Relaxed structures: F-43m ZnSe(110) on Fm-3m MgSe(100)

2 cells of ZnSe(110) on 3 of MgSe(100), with [1-10] along [011]; the film is strained by +2.4% and −3.4% in the plane and −0.2% along its normal. The learned potential PET-MAD placed the film on the substrate, for up to three pairs of terminations. DFT then relaxed up to 6 Å on each side of the interface, with the rest of the substrate held and the rest of the film rigid, and the same atoms of each slab alone.

The interface (21 Mg, 41 Se and 20 Zn atoms), relaxed in r2SCAN+rVV10:
82
Lattice="3.8544 0 0 0 11.5633 0 0 0 50.4" pbc="T T F"
Se 1.933 1.92 6.659
Se 1.933 5.774 6.659
Se 1.933 9.629 6.659
Mg 0.005 3.851 6.873
Mg 0.005 7.705 6.873
Mg 0.005 11.559 6.873
Mg 1.928 1.928 9.396
Mg 1.928 5.783 9.396
Mg 1.928 9.637 9.396
Se 3.853 3.852 9.503
Se 3.853 7.706 9.503
Se 3.853 11.561 9.503
Mg 0 0 12.191
Se 1.927 1.927 12.191
Mg 0 3.854 12.191
Se 1.927 5.782 12.191
Mg 0 7.709 12.191
Se 1.927 9.636 12.191
Se 0 0 14.916
Mg 1.927 1.927 14.916
Se 0 3.854 14.916
Mg 1.927 5.782 14.916
Se 0 7.709 14.916
Mg 1.927 9.636 14.916
Mg 0 0 17.642
Se 1.927 1.927 17.642
Mg 0 3.854 17.642
Se 1.927 5.782 17.642
Mg 0 7.709 17.642
Se 1.927 9.636 17.642
Se 3.853 11.533 20.236
Mg 1.925 1.933 20.359
Se 3.852 3.906 20.387
Mg 1.925 5.779 20.437
Mg 1.925 9.639 20.381
Se 3.852 7.694 20.497
Mg 3.852 0.071 22.827
Se 1.925 1.854 22.958
Mg 3.852 3.713 23.118
Se 1.925 9.794 23.123
Mg 3.852 7.699 23.286
Se 1.925 5.762 23.417
Se 3.852 3.287 25.729
Zn 1.925 4.712 25.813
Se 3.853 8.494 25.823
Zn 1.925 9.896 25.776
Se 1.926 0.123 27.459
Zn 3.853 1.636 27.52
Se 1.926 5.948 27.869
Zn 3.854 7.359 27.931
Se 0 2.931 29.626
Zn 1.927 10.387 29.592
Zn 1.928 4.401 29.724
Se 0 8.918 29.745
Se 1.929 0.129 31.66
Zn 0.001 1.605 31.66
Se 1.929 5.911 31.66
Zn 0.001 7.387 31.66
Se 0.001 3.02 33.653
Zn 1.929 4.496 33.653
Se 0.001 8.802 33.653
Zn 1.929 10.278 33.653
Se 1.929 0.129 35.645
Zn 0.001 1.605 35.645
Se 1.929 5.911 35.645
Zn 0.001 7.387 35.645
Se 0.001 3.02 37.638
Zn 1.929 4.496 37.638
Se 0.001 8.802 37.638
Zn 1.929 10.278 37.638
Se 1.929 0.11 39.648
Zn 0.004 1.595 39.6
Se 1.929 5.891 39.648
Zn 0.004 7.377 39.6
Se 0.001 3.026 41.592
Se 0.001 8.808 41.592
Zn 1.931 4.513 41.707
Zn 1.931 10.295 41.707
Zn 3.852 1.195 43.11
Zn 3.852 6.977 43.11
Se 1.927 0.01 43.769
Se 1.927 5.792 43.769

The strained slab of F-43m ZnSe(110) alone (20 Se and 20 Zn atoms), relaxed in r2SCAN+rVV10:
40
Lattice="3.8544 0 0 0 11.5633 0 0 0 32" pbc="T T F"
Se 3.854 2.902 6.88
Se 3.854 8.684 6.88
Zn 1.925 4.087 7.539
Zn 1.925 9.869 7.539
Zn 0.003 1.624 8.942
Zn 0.003 7.405 8.942
Se 1.929 0.137 9.057
Se 1.929 5.919 9.057
Se 0.002 3.002 11.002
Zn 1.931 4.487 11.048
Se 0.002 8.783 11.002
Zn 1.931 10.268 11.048
Se 1.929 0.131 13.011
Zn 0.001 1.607 13.011
Se 1.929 5.913 13.011
Zn 0.001 7.389 13.011
Se 0.001 3.022 15.004
Zn 1.929 4.498 15.004
Se 0.001 8.803 15.004
Zn 1.929 10.28 15.004
Se 1.929 0.131 16.996
Zn 0.001 1.607 16.996
Se 1.929 5.913 16.996
Zn 0.001 7.389 16.996
Se 0.001 3.022 18.989
Zn 1.929 4.498 18.989
Se 0.001 8.803 18.989
Zn 1.929 10.28 18.989
Se 1.929 0.111 20.999
Zn 0.004 1.597 20.951
Se 1.929 5.893 20.999
Zn 0.004 7.378 20.951
Se 0.001 3.028 22.943
Se 0.001 8.81 22.943
Zn 1.931 4.515 23.058
Zn 1.931 10.297 23.058
Zn 3.852 1.197 24.461
Zn 3.852 6.978 24.461
Se 1.927 0.012 25.12
Se 1.927 5.793 25.12
